Relaxed structures: monolayer ZrNCl on TaN(110)

The learned potential PET-MAD placed the sheet on the contact. DFT then relaxed the sheet and the contact's outer planes.

The sheet on a slab of the contact (Cl10N34Ta24Zr10), relaxed in r2SCAN+rVV10:
78
Lattice="0 6.2417 0 -9.0091 -3.1209 0 0 0 30.4606" pbc="T T F"
N -4.505 -1.56 7.1
N -4.505 1.56 7.1
N 0 1.56 7.1
N 0 4.681 7.1
Ta -6.757 -1.56 7.195
Ta -6.757 1.56 7.195
Ta -2.252 1.56 7.195
Ta -2.252 4.681 7.195
N -6.757 0 8.505
Ta -4.505 0 8.476
N -2.252 0 8.505
Ta 0 0 8.476
N -6.757 3.121 8.505
Ta -4.505 3.121 8.476
N -2.252 3.121 8.505
Ta 0 3.121 8.476
Ta -6.757 -1.56 10.028
Ta -6.757 1.56 10.028
Ta -2.252 1.56 10.028
Ta -2.252 4.681 10.028
N -4.505 -1.56 10.161
N -4.505 1.56 10.161
N 0 1.56 10.161
N 0 4.681 10.161
N -6.757 0 11.546
N -2.252 0 11.546
N -6.757 3.121 11.546
N -2.252 3.121 11.546
Ta -4.505 0 11.746
Ta 0 0 11.746
Ta -4.505 3.121 11.746
Ta 0 3.121 11.746
N -8.536 -1.562 13.17
N -8.57 1.558 13.191
N -4.08 1.559 13.179
N -3.998 4.681 13.154
Ta -6.443 -1.557 13.268
Ta -6.415 1.562 13.275
Ta -1.92 1.564 13.296
Ta -1.915 4.687 13.261
Ta -4.476 -0.025 14.525
Ta -4.48 3.15 14.527
Ta -8.987 0 14.555
N -6.644 0.002 14.592
N -2.151 -0.003 14.6
Ta -8.978 3.122 14.555
N -6.648 3.122 14.582
N -2.154 3.131 14.59
Cl -8.413 -1.579 16.726
Cl -4.483 4.68 16.683
Cl -0.535 4.663 16.773
Cl -6.169 1.649 17.178
Cl -2.748 1.646 17.184
Zr -8.027 0.631 18.99
Zr -4.46 0.634 19.009
Zr -0.895 0.625 18.99
Zr -6.267 3.688 19.031
Zr -2.645 3.685 19.028
N -6.259 -0.479 19.306
N -2.668 -0.482 19.308
N -8.098 2.715 19.34
N -0.819 2.707 19.342
N -4.459 2.717 19.414
N -8.06 0.607 21.109
N -4.46 0.579 21.12
N -0.86 0.605 21.109
N -6.27 3.731 21.141
N -2.648 3.727 21.14
Zr -6.266 -0.434 21.551
Zr -2.656 -0.437 21.551
Zr -8.073 2.687 21.555
Zr -4.46 2.676 21.58
Zr -0.848 2.685 21.555
Cl -8.074 -1.471 23.364
Cl -4.459 -1.479 23.369
Cl -6.264 1.636 23.368
Cl -2.657 1.635 23.367
Cl -0.846 4.77 23.364

The sheet on a slab of the contact (Cl10N38Ta28Zr10), relaxed in r2SCAN+rVV10:
86
Lattice="0 6.2417 0 -9.0091 -3.1209 0 0 0 32.0463" pbc="T T F"
N -6.757 0 7.034
N -2.252 0 7.034
N -6.757 3.121 7.034
N -2.252 3.121 7.034
Ta -4.505 0 7.247
Ta 0 0 7.247
Ta -4.505 3.121 7.247
Ta 0 3.121 7.247
Ta -6.757 -1.56 8.391
Ta -6.757 1.56 8.391
Ta -2.252 1.56 8.391
Ta -2.252 4.681 8.391
N -4.505 -1.56 8.66
N -4.505 1.56 8.66
N 0 1.56 8.66
N 0 4.681 8.66
N -6.757 0 10.002
N -2.252 0 10.002
N -6.757 3.121 10.002
N -2.252 3.121 10.002
Ta -4.505 0 10.219
Ta 0 0 10.219
Ta -4.505 3.121 10.219
Ta 0 3.121 10.219
Ta -6.757 -1.56 11.588
Ta -6.757 1.56 11.588
Ta -2.252 1.56 11.588
Ta -2.252 4.681 11.588
N -4.505 -1.56 11.759
N -4.505 1.56 11.759
N 0 1.56 11.759
N 0 4.681 11.759
N -6.757 0 13.174
N -2.252 0 13.174
N -6.757 3.121 13.174
N -2.252 3.121 13.174
Ta -4.505 0 13.317
Ta 0 0 13.317
Ta -4.505 3.121 13.317
Ta 0 3.121 13.317
N -4.131 1.555 14.746
N -8.622 -1.56 14.758
Ta -6.438 -1.541 14.815
Ta -1.92 1.534 14.842
N -8.643 1.563 14.764
Ta -6.422 1.58 14.83
N -4.122 4.676 14.765
Ta -1.931 4.659 14.812
Ta -4.506 -0.003 16.105
N -6.653 3.137 16.147
Ta -4.477 3.12 16.104
Ta 0 3.128 16.132
Ta 0 6.232 16.136
N -6.661 0.012 16.164
N -2.167 -0.016 16.173
N -2.17 3.109 16.163
Cl -8.448 -1.581 18.276
Cl -4.489 -1.555 18.255
Cl -0.526 4.663 18.326
Cl -6.18 1.67 18.764
Cl -2.755 1.667 18.77
Zr -8.029 0.661 20.576
Zr -4.466 0.66 20.592
Zr -0.905 0.656 20.576
Zr -6.272 3.711 20.614
Zr -2.652 3.709 20.613
N -6.264 -0.457 20.887
N -2.675 -0.459 20.892
N -8.108 2.744 20.919
N -0.821 2.736 20.922
N -4.465 2.742 20.999
N -8.065 0.635 22.693
N -4.467 0.603 22.703
N -0.865 0.632 22.695
N -6.276 3.756 22.724
N -2.652 3.755 22.724
Zr -6.271 -0.409 23.135
Zr -2.662 -0.41 23.134
Zr -8.078 2.714 23.139
Zr -0.853 2.712 23.139
Zr -4.464 2.701 23.164
Cl -8.079 -1.444 24.948
Cl -0.85 4.796 24.948
Cl -4.464 -1.454 24.952
Cl -6.268 1.662 24.951
Cl -2.663 1.661 24.951
